Relaxed structures: Pnma BaH2(100) on F-43m AlAs(110)

4 cells of BaH2(100) on 6 of AlAs(110), with [001] along [1-10]; the film is strained by +3.0% and +2.4% in the plane and −2.1% along its normal. The learned potential PET-MAD placed the film on the substrate, for up to three pairs of terminations. DFT then relaxed up to 6 Å on each side of the interface, with the rest of the substrate held and the rest of the film rigid, and the same atoms of each slab alone.

The interface (54 Al, 54 As, 48 Ba and 96 H atoms), relaxed in r2SCAN+rVV10:
252
Lattice="8.0146 0 0 0 17.0016 0 0 0 50.4" pbc="T T F"
As 2 4.08 6.789
As 6.007 4.08 6.789
As 2 9.747 6.789
As 6.007 9.747 6.789
As 2 15.415 6.789
As 6.007 15.415 6.789
Al 4.004 5.238 7.468
Al 8.011 5.238 7.468
Al 4.004 10.905 7.468
Al 8.011 10.905 7.468
Al 4.004 16.573 7.468
Al 8.011 16.573 7.468
Al 2.004 2.849 8.911
Al 6.012 2.849 8.911
Al 2.004 8.516 8.911
Al 6.012 8.516 8.911
Al 2.004 14.183 8.911
Al 6.012 14.183 8.911
As -0.001 1.425 9.024
As 4.007 1.425 9.024
As -0.001 7.093 9.024
As 4.007 7.093 9.024
As -0.001 12.76 9.024
As 4.007 12.76 9.024
As 2.005 4.222 10.988
As 6.012 4.222 10.988
Al 0.002 5.652 11.027
Al 4.009 5.652 11.027
As 2.005 9.889 10.988
As 6.012 9.889 10.988
Al 0.002 11.32 11.027
Al 4.009 11.32 11.027
As 2.005 15.556 10.988
As 6.012 15.556 10.988
Al 0.002 16.987 11.027
Al 4.009 16.987 11.027
As 0 1.417 13.01
As 4.007 1.417 13.01
Al 2.004 2.834 13.01
Al 6.011 2.834 13.01
As 0 7.084 13.01
As 4.007 7.084 13.01
Al 2.004 8.501 13.01
Al 6.011 8.501 13.01
As 0 12.751 13.01
As 4.007 12.751 13.01
Al 2.004 14.168 13.01
Al 6.011 14.168 13.01
Al 0 0 15.014
Al 4.007 0 15.014
As 2.004 4.25 15.014
As 6.011 4.25 15.014
Al 0 5.667 15.014
Al 4.007 5.667 15.014
As 2.004 9.918 15.014
As 6.011 9.918 15.014
Al 0 11.334 15.014
Al 4.007 11.334 15.014
As 2.004 15.585 15.014
As 6.011 15.585 15.014
As 0 1.417 17.017
As 4.007 1.417 17.017
Al 2.004 2.834 17.017
Al 6.011 2.834 17.017
As 0 7.084 17.017
As 4.007 7.084 17.017
Al 2.004 8.501 17.017
Al 6.011 8.501 17.017
As 0 12.751 17.017
As 4.007 12.751 17.017
Al 2.004 14.168 17.017
Al 6.011 14.168 17.017
As 2.002 4.252 18.986
As 6.002 4.256 19.034
Al 0.009 5.662 19.01
Al 3.993 5.671 19.012
As 6.007 9.912 19.009
Al 4.009 11.343 19.033
Al 8.004 11.341 19.036
As 2.002 15.552 19.045
As 6.005 15.566 19.043
Al 4.002 16.988 19.01
Al 8.011 16.978 18.981
As 2.002 9.915 19.06
As 8 1.489 20.937
As 3.985 1.421 20.992
Al 2.02 2.855 20.983
As 0.035 7.057 21.016
As 3.989 7.059 21.029
Al 6.023 8.418 20.952
Al 5.967 2.862 21.063
Al 2.009 8.538 21.117
As 4.027 12.742 21.071
As 7.969 12.743 21.069
Al 1.989 14.123 21.066
Al 5.99 14.216 21.111
Al 8 16.653 22.455
Al 0.001 5.505 22.908
Al 4.019 5.475 22.904
Al 4.158 11.133 22.928
Al 3.868 16.969 22.943
As 1.995 4.115 23.034
As 6.044 9.581 23.029
Al 7.908 11.164 22.957
As 1.93 15.441 23.121
As 6.027 4.051 23.203
As 2.018 9.902 23.196
As 5.949 15.648 23.169
H 3.984 6.345 24.34
H 0.053 6.389 24.348
H 3.765 0.881 24.356
H 4.383 11.949 24.361
H 7.716 11.996 24.407
H 3.54 14.248 25.429
Ba 2.113 7.719 25.624
Ba 6.073 1.373 25.847
Ba 2.123 12.291 25.785
Ba 6.02 5.795 25.961
Ba 5.984 14.092 26.047
Ba 2.166 3.334 26.06
Ba 5.94 10.136 26.097
H 0.604 1.381 26.176
Ba 2.124 16.155 26.242
H 0.584 14.15 26.496
H 4.718 3.556 26.608
H 4.59 7.894 26.558
H 4.719 16.359 26.655
H 4.558 12.053 26.828
H 7.784 7.822 27.128
H 7.845 4.03 27.168
H 7.723 11.719 27.348
H 2.58 9.789 27.442
H 2.654 5.686 27.537
H 7.48 16.342 27.547
H 2.905 1.444 27.844
H 2.877 14.198 28.056
H 5.854 1.534 28.507
H 5.786 5.729 28.598
H 5.77 9.902 28.712
H 5.808 14.141 28.718
Ba 0.351 1.39 29.188
Ba 4.382 3.538 29.212
Ba 4.304 7.825 29.182
Ba 0.348 14.163 29.191
Ba 4.46 16.319 29.212
Ba 0.327 5.707 29.277
Ba 0.332 9.928 29.275
Ba 4.332 12.124 29.313
H 1.787 3.55 29.877
H 1.787 7.8 29.877
H 1.787 12.05 29.877
H 1.787 16.301 29.877
H 6.716 3.559 30.687
H 6.716 7.81 30.687
H 6.716 12.06 30.687
H 6.716 16.311 30.687
H 3.781 1.443 31.052
H 3.781 5.694 31.052
H 3.781 9.944 31.052
H 3.781 14.195 31.052
H 0.694 1.447 31.869
H 0.694 5.698 31.869
H 0.694 9.948 31.869
H 0.694 14.198 31.869
Ba 2.156 3.571 32.473
Ba 2.156 7.822 32.473
Ba 2.156 12.072 32.473
Ba 2.156 16.323 32.473
Ba 6.164 1.447 32.573
Ba 6.164 5.697 32.573
Ba 6.164 9.947 32.573
Ba 6.164 14.198 32.573
H 4.703 3.573 33.176
H 4.703 7.824 33.176
H 4.703 12.074 33.176
H 4.703 16.324 33.176
H 7.789 3.568 33.991
H 7.789 7.818 33.991
H 7.789 12.069 33.991
H 7.789 16.319 33.991
H 2.709 1.429 34.356
H 2.709 5.679 34.356
H 2.709 9.93 34.356
H 2.709 14.18 34.356
H 5.796 1.427 35.171
H 5.796 5.677 35.171
H 5.796 9.927 35.171
H 5.796 14.178 35.171
Ba 4.335 3.553 35.774
Ba 4.335 7.803 35.774
Ba 4.335 12.053 35.774
Ba 4.335 16.304 35.774
Ba 0.328 1.427 35.879
Ba 0.328 5.678 35.879
Ba 0.328 9.928 35.879
Ba 0.328 14.179 35.879
H 1.787 3.55 36.484
H 1.787 7.8 36.484
H 1.787 12.05 36.484
H 1.787 16.301 36.484
H 6.716 3.559 37.294
H 6.716 7.81 37.294
H 6.716 12.06 37.294
H 6.716 16.311 37.294
H 3.781 1.443 37.659
H 3.781 5.694 37.659
H 3.781 9.944 37.659
H 3.781 14.195 37.659
H 0.694 1.447 38.476
H 0.694 5.698 38.476
H 0.694 9.948 38.476
H 0.694 14.198 38.476
Ba 2.125 3.567 39.125
Ba 2.125 7.817 39.125
Ba 2.125 12.068 39.125
Ba 2.125 16.318 39.125
Ba 6.17 1.439 39.161
Ba 6.17 5.689 39.161
Ba 6.17 9.94 39.161
Ba 6.17 14.19 39.161
H 4.69 3.564 39.753
H 4.69 7.814 39.753
H 4.69 12.065 39.753
H 4.69 16.315 39.753
H 7.76 3.568 40.599
H 7.76 7.819 40.599
H 7.76 12.069 40.599
H 7.76 16.319 40.599
H 2.73 1.442 41.045
H 2.73 5.692 41.045
H 2.73 9.942 41.045
H 2.73 14.193 41.045
H 5.733 1.44 41.737
H 5.733 5.69 41.737
H 5.733 9.941 41.737
H 5.733 14.191 41.737
Ba 4.404 3.563 42.344
Ba 4.404 7.814 42.344
Ba 4.404 12.064 42.344
Ba 4.404 16.314 42.344
Ba 0.245 1.434 42.671
Ba 0.245 5.684 42.671
Ba 0.245 9.935 42.671
Ba 0.245 14.185 42.671
H 1.9 3.559 43.208
H 1.9 7.809 43.208
H 1.9 12.06 43.208
H 1.9 16.31 43.208
H 6.743 3.566 43.606
H 6.743 7.817 43.606
H 6.743 12.067 43.606
H 6.743 16.317 43.606

The strained slab of Pnma BaH2(100) alone (48 Ba and 96 H atoms), relaxed in r2SCAN+rVV10:
144
Lattice="8.0146 0 0 0 17.0016 0 0 0 32" pbc="T T F"
H 3.726 1.432 6.617
H 3.725 5.684 6.617
H 3.724 9.93 6.616
H 3.726 14.185 6.616
H 0.556 1.432 6.989
H 0.555 5.681 6.986
H 0.555 9.932 6.986
H 0.556 14.184 6.985
Ba 2.223 3.557 7.538
Ba 2.221 7.807 7.536
Ba 2.223 12.058 7.535
Ba 2.223 16.309 7.537
Ba 6.067 1.43 7.861
Ba 6.066 5.68 7.859
Ba 6.065 9.931 7.859
Ba 6.067 14.181 7.859
H 4.744 3.555 8.456
H 4.743 7.805 8.453
H 4.745 12.056 8.455
H 4.744 16.306 8.455
H 7.745 3.554 9.146
H 7.745 7.805 9.144
H 7.747 12.057 9.144
H 7.745 16.307 9.145
H 2.728 1.429 9.574
H 2.728 5.678 9.573
H 2.729 9.927 9.573
H 2.728 14.179 9.573
H 5.803 1.433 10.436
H 5.803 5.684 10.434
H 5.803 9.934 10.434
H 5.803 14.184 10.434
Ba 4.329 3.559 11.035
Ba 4.328 7.809 11.034
Ba 4.329 12.059 11.035
Ba 4.329 16.309 11.035
Ba 0.35 1.429 11.075
Ba 0.349 5.68 11.075
Ba 0.35 9.93 11.074
Ba 0.35 14.18 11.075
H 1.77 3.548 11.714
H 1.77 7.798 11.714
H 1.77 12.048 11.714
H 1.77 16.299 11.714
H 6.699 3.557 12.524
H 6.699 7.808 12.524
H 6.699 12.058 12.524
H 6.699 16.308 12.524
H 3.764 1.441 12.889
H 3.764 5.692 12.889
H 3.764 9.942 12.889
H 3.764 14.192 12.889
H 0.677 1.445 13.706
H 0.677 5.696 13.706
H 0.677 9.946 13.706
H 0.677 14.196 13.706
Ba 2.139 3.569 14.31
Ba 2.139 7.82 14.31
Ba 2.139 12.07 14.31
Ba 2.139 16.32 14.31
Ba 6.147 1.444 14.41
Ba 6.147 5.695 14.41
Ba 6.147 9.945 14.41
Ba 6.147 14.196 14.41
H 4.686 3.571 15.013
H 4.686 7.821 15.013
H 4.686 12.072 15.013
H 4.686 16.322 15.013
H 7.772 3.566 15.828
H 7.772 7.816 15.828
H 7.772 12.066 15.828
H 7.772 16.317 15.828
H 2.692 1.427 16.194
H 2.692 5.677 16.194
H 2.692 9.928 16.194
H 2.692 14.178 16.194
H 5.779 1.424 17.008
H 5.779 5.675 17.008
H 5.779 9.925 17.008
H 5.779 14.175 17.008
Ba 4.318 3.55 17.611
Ba 4.318 7.801 17.611
Ba 4.318 12.051 17.611
Ba 4.318 16.302 17.611
Ba 0.311 1.425 17.716
Ba 0.311 5.676 17.716
Ba 0.311 9.926 17.716
Ba 0.311 14.176 17.716
H 1.77 3.548 18.321
H 1.77 7.798 18.321
H 1.77 12.048 18.321
H 1.77 16.299 18.321
H 6.699 3.557 19.131
H 6.699 7.808 19.131
H 6.699 12.058 19.131
H 6.699 16.308 19.131
H 3.764 1.441 19.496
H 3.764 5.692 19.496
H 3.764 9.942 19.496
H 3.764 14.192 19.496
H 0.677 1.445 20.313
H 0.677 5.696 20.313
H 0.677 9.946 20.313
H 0.677 14.196 20.313
Ba 6.153 1.437 20.998
Ba 2.108 3.565 20.962
Ba 6.153 5.687 20.998
Ba 2.108 7.815 20.962
Ba 6.153 9.937 20.998
Ba 2.108 12.065 20.962
Ba 6.153 14.188 20.998
Ba 2.108 16.316 20.962
H 4.673 3.562 21.59
H 4.673 7.812 21.59
H 4.673 12.063 21.59
H 4.673 16.313 21.59
H 7.743 3.566 22.436
H 7.743 7.816 22.436
H 7.743 12.067 22.436
H 7.743 16.317 22.436
H 2.713 1.439 22.882
H 2.713 5.69 22.882
H 2.713 9.94 22.882
H 2.713 14.191 22.882
H 5.716 1.438 23.574
H 5.716 5.688 23.574
H 5.716 9.938 23.574
H 5.716 14.189 23.574
Ba 4.387 3.561 24.181
Ba 4.387 7.811 24.181
Ba 4.387 12.062 24.181
Ba 4.387 16.312 24.181
Ba 0.229 1.432 24.508
Ba 0.229 5.682 24.508
Ba 0.229 9.932 24.508
Ba 0.229 14.183 24.508
H 1.883 3.557 25.046
H 1.883 7.807 25.046
H 1.883 12.058 25.046
H 1.883 16.308 25.046
H 6.726 3.564 25.443
H 6.726 7.814 25.443
H 6.726 12.065 25.443
H 6.726 16.315 25.443
